Relaxed structures from a DFT study of an O vacancy near the interface of amorphous HfO2 on amorphous In3GaZn2O8

They can include metastable forms and reference structures, such as a clean host or a free molecule. Learned potentials proposed many of the starting structures, and made any amorphous part.

A periodic cell (Ga10Hf40In30O159Zn20), relaxed in r2SCAN:
259
Lattice="11 0 0 0 11 0 0 0 26.6804" pbc="T T T"
O 5.831 8.398 0.001
O 4.264 5.958 0.273
In 2.006 8.921 0.441
O 5.072 0.039 0.509
Ga 0.821 4.058 0.754
O 10.496 5.361 0.927
In 9.635 1.805 0.957
Zn 5.034 1.885 1.09
O 0.339 7.742 1.177
O 6.962 5.317 1.429
Zn 6.868 7.412 1.424
O 7.431 9.648 1.478
O 8.81 7.325 1.573
In 9.656 9.369 1.772
In 1.896 0.903 1.884
O 0.587 2.577 1.911
O 0.738 10.155 1.876
O 1.938 5.016 2.007
In 4.835 9.532 1.951
In 3.664 6.415 2.163
Zn 7.229 0.399 2.307
In 8.856 5.264 2.336
O 3.553 2.136 2.43
Zn 5.923 4.077 2.427
Ga 0.711 6.41 2.43
O 9.241 0.383 2.479
O 6.424 2.244 2.515
O 5.315 7.62 2.748
O 9.128 3.195 2.758
O 3.128 10.415 2.97
O 2.121 7.352 3.231
Zn 3.008 3.733 3.338
O 4.604 4.974 3.473
O 5.774 10.697 3.536
O 10.485 5.9 3.689
In 1.52 9.255 3.707
Zn 4.231 0.857 3.845
O 10.251 9.073 3.891
Zn 7.74 2.436 3.976
In 10.971 3.362 3.987
O 7.863 5.612 4.242
O 0.647 1.284 4.295
In 9.927 0.107 4.523
In 5.758 6.565 4.67
In 9.215 7.37 4.669
O 1.83 3.943 4.807
O 7.252 8.092 4.843
O 7.987 0.682 4.943
In 6.616 9.937 5.323
O 3.48 1.358 5.495
O 9.767 3.651 5.645
O 7.03 3.089 5.686
O 3.815 6.899 5.657
O 1.824 9.263 5.76
Ga 8.068 4.644 5.864
In 1.515 1.167 6.234
In 2.592 5.256 6.235
O 4.719 9.707 6.325
O 6.297 5.506 6.376
O 10.639 0.023 6.53
Ga 3.339 8.455 6.522
O 9.868 7.93 6.555
Ga 4.235 0.411 6.901
Zn 5.479 3.58 6.881
In 7.613 1.419 6.963
Zn 0.297 9.158 6.98
O 7.441 10.343 7.205
O 5.55 1.562 7.418
O 3.809 4.23 7.514
O 8.797 5.305 7.46
O 0.991 5.532 7.475
In 10.557 3.973 7.668
O 2.707 0.294 7.893
O 0.836 2.258 7.928
Ga 9.127 7.045 7.946
O 9.062 2.317 8.088
Zn 6.349 6.054 8.187
O 2.839 8.081 8.263
In 10.3 0.568 8.567
O 6.319 4.071 8.809
O 7.52 7.551 8.756
O 0.485 9.748 8.861
Zn 1.457 6.719 8.974
In 7.011 9.671 9.099
O 10.401 7.015 9.287
Zn 5.402 1.3 9.426
Zn 2.118 1.934 9.356
In 2.625 9.79 9.514
In 4.301 4.454 9.57
O 4.952 10.368 9.595
O 7.271 1.185 9.706
O 9.041 10.019 9.732
In 8.004 3.347 9.756
O 10.033 4.233 9.801
O 5.262 6.423 9.833
O 3.973 2.434 9.886
O 2.636 5.642 10.235
Ga 10.502 8.789 10.257
O 10.421 1.194 10.52
O 2.304 0.447 10.736
O 1.333 8.011 10.704
Ga 9.792 5.9 10.781
In 7.001 7.06 11.009
In 3.746 7.195 11.104
O 1.645 2.957 11.193
O 7.996 5.253 11.168
O 6.637 9.091 11.173
In 8.519 0.553 11.253
O 9.158 7.654 11.337
In 10.596 3.027 11.59
O 3.532 9.153 11.61
Ga 5.138 10.124 11.57
Zn 0.757 0.382 11.847
O 8.483 2.682 11.771
In 3.553 1.916 11.93
O 4.054 4.075 12.084
In 2.023 4.787 12.11
O 10.802 9.688 12.074
O 5.428 0.889 12.229
O 10.863 5.236 12.179
O 5.386 6.769 12.543
In 1.35 8.353 12.784
Zn 8.05 4.21 12.904
In 9.131 8.792 13.105
O 8.07 10.693 13.051
O 10.816 1.508 13.154
O 2.581 6.591 13.19
Ga 4.98 5.105 13.259
O 2.607 0.993 13.57
O 5.209 9.855 13.678
O 6.396 4.103 13.798
O 10.716 7.51 13.874
O 1.228 3.931 13.962
Zn 5.869 8.047 13.991
O 7.721 7.694 14.071
Hf 6.36 0.426 14.217
Zn 3.382 10.368 14.335
O 9.201 4.596 14.411
Hf 10.978 5.596 14.378
Zn 9.777 0.719 14.676
Hf 1.182 2.033 14.69
O 2.242 8.774 14.677
O 4.312 5.301 14.996
O 5.201 1.937 15.094
Hf 3.142 6.997 15.346
O 8.077 0.459 15.398
O 0.48 10.945 15.378
Zn 8.286 6.718 15.574
O 10.434 2.426 15.668
O 4.899 7.983 15.681
Hf 5.816 3.908 15.771
O 1.492 5.923 15.835
O 2.465 2.384 16.224
O 5.859 10.769 16.177
O 10.003 5.965 16.253
O 3.116 10.726 16.287
O 7.483 2.823 16.381
Hf 9.261 3.871 16.427
O 6.932 5.472 16.386
Hf 1.363 9.747 16.669
Hf 4.341 1.209 16.846
O 7.651 7.96 17.05
Hf 5.822 8.949 17.206
Hf 7.795 0.936 17.321
O 4.654 3.424 17.348
O 2.511 7.841 17.294
O 10.806 8.303 17.372
O 0.146 4.125 17.587
Hf 0.65 6.431 17.654
O 9.488 10.7 17.657
Hf 2.031 3.331 17.906
O 9.245 2.096 18.246
O 8.632 4.67 18.207
O 5.949 1.29 18.307
Hf 9.05 8.825 18.336
Hf 7.077 6.032 18.354
O 5.311 7.403 18.43
O 4.504 9.925 18.525
O 7.238 10.047 18.534
O 1.296 10.685 18.471
O 3.366 1.892 18.671
O 2.19 5.2 18.71
O 0.9 2.15 19.116
Hf 10.492 0.579 19.229
Hf 3.593 8.17 19.346
Hf 5.243 3.002 19.433
Hf 10.062 3.691 19.427
O 5.988 4.822 19.359
O 10.681 5.892 19.498
O 8.34 7.209 19.501
O 1.483 7.74 19.748
O 10.021 9.502 19.993
Hf 2.506 0.691 20.09
Hf 5.926 10.723 20.05
O 6.832 2.42 20.499
Hf 1.536 5.795 20.634
O 3.632 6.597 20.625
O 4.526 1.056 20.716
O 9.829 1.959 20.703
O 8.711 4.513 20.713
O 2.722 9.723 20.732
O 5.098 9.066 20.908
O 0.64 0.199 21.008
O 0.488 4.009 21.029
O 4.278 3.703 21.121
Hf 9.31 6.352 21.125
Hf 0.696 9.096 21.202
O 7.34 10.649 21.435
O 2.301 1.945 21.708
O 0.107 6.991 21.887
Hf 7.519 3.461 21.981
Hf 0.318 2.15 22.093
O 8.066 7.614 22.127
Hf 4.414 5.5 22.168
O 6.437 5.188 22.381
O 2.28 5.658 22.517
Hf 4.161 2.178 22.645
Hf 3.901 9.176 22.562
Hf 8.195 9.524 22.733
O 1.958 8.595 22.832
O 10.215 9.41 22.814
O 4.179 0.069 23.094
O 8.906 5.344 23.064
O 6.209 2.361 23.248
O 4.808 7.37 23.222
O 8.928 2.581 23.261
O 4.076 4.102 23.628
O 0.619 0.666 23.748
O 0.447 3.263 23.802
Hf 7.326 6.541 23.782
Hf 1.325 6.885 23.809
O 7.209 8.602 24.331
O 8.627 10.88 24.304
O 3.238 1.896 24.515
Hf 9.752 4.191 24.55
Hf 7.561 1.68 24.653
Hf 10.556 10.207 24.75
O 3.813 9.231 24.802
O 6.123 0.216 24.922
O 10.967 5.867 24.923
O 5.809 5.811 24.995
O 2.84 6.372 24.988
Hf 4.106 0.161 25.256
Hf 1.196 1.887 25.284
O 0.553 8.428 25.258
Hf 4.571 7.406 25.401
O 8.031 3.49 25.462
O 8.438 6.216 25.484
Hf 3.825 4.401 25.586
Hf 7.256 9.917 26.111
O 10.851 0.557 26.222
O 10.592 3.101 26.196
O 2.142 3.593 26.236
O 9.267 9.128 26.22
Zn 6.79 4.675 26.308
Hf 10.052 7.105 26.347
O 2.434 0.527 26.488
O 5.218 3.308 26.502
O 7.925 0.956 26.637

A periodic cell (Ga10Hf40In30O159Zn20, charge +1, net moment 1 μB), relaxed in r2SCAN:
259
Lattice="11 0 0 0 11 0 0 0 26.6804" pbc="T T T"
O 5.792 8.407 0.028
O 4.239 6.01 0.276
In 1.807 9.18 0.281
O 5.043 0.043 0.514
Ga 0.833 4.062 0.756
In 9.624 1.814 0.947
O 10.532 5.399 0.929
Zn 5.074 1.887 1.099
O 0.364 7.794 1.126
O 6.984 5.301 1.43
Zn 6.856 7.346 1.381
O 8.808 7.335 1.545
O 7.374 9.677 1.505
In 9.629 9.367 1.786
In 1.906 0.932 1.942
O 0.59 2.583 1.905
O 0.726 10.203 1.895
O 1.954 5.008 2.014
In 5.017 9.551 2
In 3.696 6.374 2.197
In 8.884 5.278 2.345
Zn 7.275 0.429 2.377
O 3.578 2.129 2.442
Ga 0.733 6.437 2.375
O 9.262 0.381 2.473
O 6.459 2.247 2.522
Zn 5.968 4.074 2.472
O 9.149 3.204 2.747
O 5.338 7.598 2.744
O 3.191 10.358 2.877
O 2.154 7.385 3.143
Zn 3.038 3.718 3.37
O 4.633 4.954 3.5
O 5.817 10.726 3.602
O 10.517 5.945 3.661
In 1.558 9.26 3.687
Zn 4.236 0.824 3.846
O 10.274 9.074 3.876
Zn 7.787 2.459 4.002
In -0.001 3.362 3.982
O 7.887 5.617 4.241
O 0.703 1.267 4.262
In 9.968 0.106 4.526
In 5.787 6.58 4.686
In 9.249 7.375 4.686
O 1.85 3.933 4.823
O 7.284 8.107 4.818
O 8.035 0.697 4.95
In 6.662 9.938 5.37
O 3.494 1.333 5.487
O 9.785 3.65 5.628
O 3.824 6.901 5.631
O 7.047 3.102 5.694
O 1.85 9.256 5.734
Ga 8.086 4.655 5.87
In 1.539 1.184 6.239
In 2.611 5.259 6.25
O 4.749 9.697 6.334
O 6.324 5.523 6.383
O 10.681 0.035 6.523
Ga 3.361 8.453 6.517
O 9.888 7.955 6.562
Ga 4.253 0.402 6.908
Zn 5.5 3.585 6.895
In 7.632 1.434 6.977
Zn 0.338 9.165 6.982
O 7.491 10.355 7.226
O 5.566 1.56 7.411
O 8.833 5.321 7.447
O 3.831 4.239 7.522
O 1.001 5.543 7.47
In 10.577 3.98 7.671
O 2.721 0.289 7.889
O 0.86 2.27 7.926
Ga 9.146 7.06 7.951
O 9.089 2.328 8.086
Zn 6.36 6.061 8.199
O 2.841 8.085 8.25
In 10.317 0.569 8.566
O 6.337 4.077 8.807
O 7.535 7.558 8.754
O 0.5 9.754 8.86
Zn 1.467 6.723 8.979
In 7.03 9.674 9.113
O 10.417 7.022 9.291
Zn 5.419 1.305 9.429
Zn 2.13 1.941 9.363
In 2.638 9.791 9.517
In 4.316 4.457 9.585
O 4.973 10.371 9.59
O 7.291 1.194 9.697
O 9.059 10.025 9.738
In 8.02 3.355 9.759
O 10.047 4.242 9.8
O 5.273 6.427 9.838
O 3.988 2.435 9.885
O 2.645 5.648 10.237
Ga 10.515 8.795 10.261
O 10.438 1.201 10.517
O 2.316 0.451 10.735
O 1.348 8.02 10.707
Ga 9.801 5.906 10.784
In 7.01 7.063 11.019
In 3.754 7.199 11.109
O 1.658 2.962 11.194
O 8.004 5.255 11.168
O 6.649 9.094 11.181
In 8.536 0.561 11.254
O 9.167 7.658 11.338
In 10.608 3.033 11.588
O 3.546 9.16 11.604
Ga 5.15 10.128 11.568
Zn 0.769 0.384 11.848
O 8.496 2.687 11.77
In 3.561 1.918 11.932
O 4.063 4.08 12.077
In 2.031 4.792 12.113
O 10.809 9.692 12.077
O 5.438 0.892 12.227
O 10.87 5.24 12.182
O 5.391 6.771 12.546
In 1.348 8.352 12.79
Zn 8.053 4.21 12.901
O 8.077 10.701 13.049
In 9.133 8.796 13.107
O 10.819 1.51 13.151
O 2.586 6.596 13.196
Ga 4.988 5.106 13.256
O 2.608 0.994 13.57
O 5.21 9.859 13.682
O 6.399 4.097 13.796
O 10.714 7.508 13.879
O 1.231 3.934 13.964
Zn 5.87 8.052 13.991
O 7.722 7.695 14.068
Hf 6.36 0.429 14.213
Zn 3.381 10.367 14.334
O 9.194 4.602 14.413
Hf 10.973 5.594 14.38
Zn 9.772 0.724 14.666
Hf 1.18 2.035 14.686
O 2.236 8.773 14.687
O 4.31 5.296 14.993
O 5.191 1.934 15.09
Hf 3.14 6.988 15.343
O 8.074 0.454 15.395
O 0.474 10.949 15.377
Zn 8.278 6.709 15.567
O 10.429 2.432 15.663
O 4.892 7.982 15.676
Hf 5.809 3.902 15.764
O 1.487 5.921 15.841
O 2.458 2.381 16.23
O 5.859 10.773 16.185
O 9.995 5.96 16.261
O 3.112 10.723 16.29
O 7.474 2.814 16.379
Hf 9.248 3.866 16.424
O 6.927 5.463 16.386
Hf 1.356 9.746 16.657
Hf 4.332 1.212 16.841
O 7.635 7.951 17.047
Hf 5.81 8.946 17.201
Hf 7.779 0.925 17.314
O 2.512 7.834 17.306
O 4.656 3.419 17.351
O 10.8 8.299 17.366
O 0.129 4.118 17.595
O 9.474 10.69 17.65
Hf 0.635 6.428 17.651
Hf 2.01 3.324 17.908
O 9.235 2.085 18.242
O 8.613 4.656 18.212
O 5.931 1.282 18.315
Hf 9.037 8.816 18.322
Hf 7.058 6.023 18.352
O 5.295 7.39 18.423
O 4.489 9.91 18.531
O 7.225 10.039 18.532
O 1.285 10.68 18.47
O 3.355 1.895 18.679
O 2.177 5.19 18.72
O 0.886 2.143 19.127
Hf 10.475 0.569 19.219
Hf 3.572 8.149 19.318
Hf 5.226 2.997 19.429
Hf 10.038 3.681 19.423
O 5.973 4.818 19.378
O 10.663 5.88 19.502
O 8.324 7.202 19.497
O 1.458 7.725 19.741
O 10.007 9.493 19.982
Hf 5.91 10.721 20.039
Hf 2.488 0.68 20.081
O 6.811 2.404 20.501
Hf 1.514 5.785 20.628
O 3.611 6.597 20.638
O 4.503 1.04 20.733
O 9.805 1.948 20.7
O 8.695 4.506 20.723
O 2.705 9.705 20.723
O 5.09 9.061 20.912
O 0.624 0.19 21.005
O 0.468 3.999 21.037
O 4.263 3.684 21.136
Hf 9.29 6.348 21.115
Hf 0.674 9.084 21.183
O 7.322 10.649 21.426
O 2.285 1.927 21.719
O 0.087 6.985 21.888
Hf 7.494 3.451 21.972
Hf 0.297 2.145 22.073
O 8.026 7.598 22.125
Hf 4.389 5.476 22.163
O 6.41 5.176 22.393
O 2.259 5.64 22.521
Hf 3.877 9.158 22.528
Hf 4.133 2.153 22.65
Hf 8.143 9.507 22.722
O 1.932 8.589 22.824
O 10.165 9.403 22.797
O 4.172 0.025 23.119
O 8.89 5.345 23.071
O 4.775 7.375 23.23
O 6.183 2.351 23.253
O 8.905 2.581 23.261
O 4.041 4.077 23.644
O 0.59 0.665 23.73
O 0.429 3.247 23.81
Hf 7.31 6.525 23.781
Hf 1.32 6.88 23.788
O 7.168 8.588 24.347
O 8.581 10.874 24.286
O 3.209 1.848 24.549
Hf 9.736 4.193 24.545
Hf 7.538 1.682 24.645
Hf 10.5 10.233 24.696
O 6.108 0.201 24.924
O 10.945 5.892 24.91
O 3.703 9.207 24.898
O 5.793 5.791 25
O 2.828 6.369 24.99
O 0.536 8.481 25.239
Hf 4.098 0.137 25.263
Hf 1.164 1.889 25.266
Hf 4.567 7.401 25.384
O 8.028 3.481 25.467
O 8.42 6.212 25.495
Hf 3.813 4.414 25.593
Hf 7.241 9.927 26.116
O 10.819 0.564 26.196
O 10.588 3.122 26.206
O 2.147 3.56 26.243
O 9.244 9.145 26.23
Zn 6.782 4.656 26.311
Hf 10.03 7.116 26.336
O 2.369 0.37 26.497
O 5.202 3.327 26.523
O 7.914 0.952 26.628

A periodic cell (Ga10Hf40In30O159Zn20, charge +2), relaxed in r2SCAN:
259
Lattice="11 0 0 0 11 0 0 0 26.6804" pbc="T T T"
O 5.819 8.417 0.021
In 1.526 9.483 0.123
O 4.181 6.076 0.296
O 5.063 0.064 0.587
Ga 0.858 4.062 0.744
O 10.572 5.419 0.894
In 9.631 1.815 0.963
O 0.47 7.83 0.998
Zn 5.062 1.917 1.131
O 7.005 5.322 1.435
Zn 6.892 7.353 1.367
O 8.859 7.349 1.53
O 7.386 9.681 1.521
In 9.609 9.376 1.801
O 0.583 2.616 1.91
O 0.726 10.235 1.928
O 1.982 4.998 2.014
In 5.08 9.559 2.047
In 1.902 0.985 2.085
In 8.92 5.295 2.335
In 3.736 6.329 2.259
Ga 0.773 6.468 2.288
Zn 7.291 0.443 2.398
O 9.277 0.391 2.479
O 3.609 2.144 2.507
O 6.492 2.252 2.525
Zn 6.031 4.079 2.502
O 9.161 3.224 2.741
O 5.369 7.593 2.738
O 3.221 10.338 2.863
O 2.188 7.418 3.056
Zn 3.091 3.714 3.45
O 4.69 4.94 3.542
O 10.572 5.98 3.607
O 5.857 10.735 3.64
In 1.59 9.252 3.691
Zn 4.274 0.808 3.87
O 10.304 9.082 3.867
Zn 7.824 2.471 4.016
In 0.027 3.417 3.972
O 0.756 1.278 4.229
O 7.937 5.635 4.238
In 10.008 0.12 4.529
In 5.833 6.607 4.699
In 9.298 7.377 4.689
O 7.33 8.13 4.792
O 1.869 3.944 4.858
O 8.079 0.713 4.959
In 6.711 9.945 5.4
O 3.522 1.34 5.493
O 9.816 3.67 5.617
O 3.849 6.918 5.609
O 7.075 3.119 5.697
O 1.879 9.241 5.729
Ga 8.114 4.671 5.872
In 1.571 1.225 6.239
In 2.639 5.288 6.274
O 4.784 9.705 6.342
O 6.359 5.543 6.382
O 10.734 0.06 6.51
Ga 3.395 8.462 6.524
O 9.914 7.977 6.561
Ga 4.278 0.407 6.921
Zn 5.525 3.597 6.899
In 7.655 1.453 6.989
Zn 0.373 9.18 6.984
O 7.542 10.372 7.238
O 5.589 1.571 7.407
O 8.866 5.34 7.44
O 3.862 4.259 7.527
O 1.017 5.573 7.469
In 10.604 4.001 7.673
O 2.737 0.298 7.885
O 0.889 2.297 7.923
Ga 9.169 7.08 7.949
O 9.124 2.348 8.079
Zn 6.383 6.073 8.202
O 2.867 8.096 8.253
In 10.343 0.584 8.559
O 7.556 7.574 8.748
O 6.359 4.09 8.802
O 0.518 9.768 8.857
Zn 1.48 6.742 8.986
In 7.052 9.685 9.116
O 10.434 7.041 9.293
Zn 5.445 1.326 9.432
Zn 2.147 1.959 9.366
In 2.653 9.809 9.516
In 4.338 4.47 9.594
O 4.998 10.39 9.579
O 7.318 1.216 9.681
O 9.079 10.041 9.736
In 8.044 3.374 9.754
O 10.068 4.264 9.798
O 5.292 6.44 9.831
O 4.007 2.447 9.881
O 2.66 5.665 10.236
Ga 10.528 8.812 10.261
O 10.463 1.216 10.509
O 2.332 0.468 10.734
O 1.362 8.038 10.708
Ga 9.816 5.924 10.786
In 7.026 7.075 11.018
In 3.769 7.222 11.089
In 8.559 0.58 11.243
O 1.676 2.98 11.19
O 8.019 5.268 11.163
O 6.662 9.105 11.181
O 9.18 7.673 11.338
In 10.627 3.049 11.579
O 3.564 9.177 11.594
Ga 5.165 10.146 11.554
Zn 0.785 0.396 11.847
O 8.516 2.701 11.762
In 3.573 1.933 11.929
O 4.075 4.095 12.064
In 2.043 4.809 12.111
O 10.818 9.707 12.08
O 5.452 0.91 12.215
O 10.882 5.254 12.187
O 5.394 6.78 12.534
In 1.343 8.358 12.79
Zn 8.063 4.218 12.892
O 8.085 10.722 13.034
O 10.833 1.533 13.143
In 9.136 8.814 13.104
Ga 5.005 5.114 13.242
O 2.585 6.609 13.206
O 2.615 1.014 13.568
O 5.216 9.88 13.676
O 6.405 4.089 13.78
O 10.712 7.515 13.887
O 1.244 3.95 13.966
Zn 5.872 8.069 13.966
O 7.721 7.71 14.056
Hf 6.362 0.448 14.194
Zn 3.382 10.377 14.319
O 9.184 4.627 14.414
Hf 10.974 5.601 14.383
Zn 9.764 0.752 14.636
Hf 1.187 2.051 14.683
O 2.229 8.786 14.686
O 4.315 5.295 14.978
O 5.174 1.938 15.084
Hf 3.136 6.979 15.315
O 8.077 0.452 15.376
O 0.466 10.972 15.356
Zn 8.275 6.693 15.534
O 4.879 7.994 15.643
O 10.426 2.454 15.65
Hf 5.804 3.896 15.745
O 1.483 5.927 15.853
O 5.864 10.796 16.185
O 2.451 2.382 16.254
O 9.987 5.956 16.275
O 3.105 10.738 16.273
O 7.468 2.804 16.364
Hf 9.235 3.87 16.421
O 6.934 5.448 16.37
Hf 1.342 9.76 16.616
Hf 4.326 1.217 16.84
O 7.619 7.931 17.028
Hf 5.805 8.948 17.162
Hf 7.772 0.915 17.291
O 4.672 3.418 17.349
O 2.514 7.834 17.293
O 10.795 8.301 17.333
O 0.115 4.11 17.615
O 9.469 10.684 17.62
Hf 0.619 6.434 17.656
Hf 1.988 3.318 17.929
O 9.226 2.072 18.235
O 8.577 4.635 18.221
O 5.924 1.288 18.336
Hf 7.043 6.026 18.329
Hf 9.027 8.81 18.279
O 5.266 7.368 18.36
O 1.273 10.684 18.439
O 4.472 9.9 18.487
O 7.221 10.034 18.493
O 3.369 1.911 18.719
O 2.182 5.187 18.741
O 0.885 2.123 19.142
Hf 10.464 0.551 19.2
Hf 3.539 8.115 19.204
Hf 5.22 3.034 19.421
Hf 10.001 3.664 19.426
O 5.937 4.856 19.396
O 10.623 5.854 19.504
O 8.307 7.201 19.479
O 1.4 7.682 19.683
O 9.994 9.483 19.941
Hf 5.91 10.734 19.989
Hf 2.472 0.658 20.065
O 6.762 2.429 20.53
Hf 1.467 5.771 20.62
O 2.681 9.647 20.616
O 9.793 1.92 20.693
O 8.663 4.49 20.739
O 3.586 6.688 20.7
O 4.462 0.935 20.835
O 5.154 9.029 20.809
O 0.623 0.157 20.989
O 0.449 3.981 21.029
Hf 9.243 6.34 21.106
Hf 0.645 9.052 21.135
O 4.228 3.667 21.154
O 7.312 10.671 21.375
O 2.274 1.886 21.737
O 0.046 6.976 21.874
Hf 7.444 3.48 22.004
Hf 0.282 2.131 22.056
O 7.963 7.574 22.119
Hf 4.329 5.446 22.163
Hf 3.868 9.047 22.312
O 6.34 5.196 22.43
O 2.219 5.604 22.511
Hf 4.106 2.115 22.666
O 10.092 9.406 22.72
Hf 8.075 9.495 22.671
O 1.911 8.571 22.789
O 8.825 5.325 23.088
O 6.133 2.328 23.263
O 8.851 2.579 23.268
O 4.658 7.446 23.326
O 4.105 10.694 23.318
O 0.538 0.668 23.711
O 3.997 4.035 23.655
O 0.398 3.232 23.796
Hf 7.272 6.535 23.818
Hf 1.295 6.87 23.766
O 8.509 10.876 24.244
O 7.147 8.597 24.337
O 3.194 1.748 24.528
Hf 9.72 4.17 24.534
Hf 10.415 10.232 24.596
Hf 7.497 1.686 24.659
O 10.905 5.883 24.874
O 6.056 0.212 24.981
O 5.738 5.807 25.029
O 2.786 6.344 24.985
O 0.444 8.484 25.131
Hf 1.16 1.863 25.266
Hf 4.059 0.088 25.38
O 8.005 3.485 25.479
O 8.384 6.242 25.517
Hf 4.488 7.431 25.457
Hf 3.799 4.452 25.594
O 3.34 9.165 25.72
Hf 7.244 9.929 26.117
O 10.885 0.433 26.186
O 10.582 3.061 26.199
O 2.13 3.571 26.189
O 9.229 9.158 26.223
Zn 6.766 4.67 26.319
Hf 10.028 7.131 26.302
O 2.37 0.555 26.62
O 7.955 0.941 26.613
O 5.168 3.368 26.565
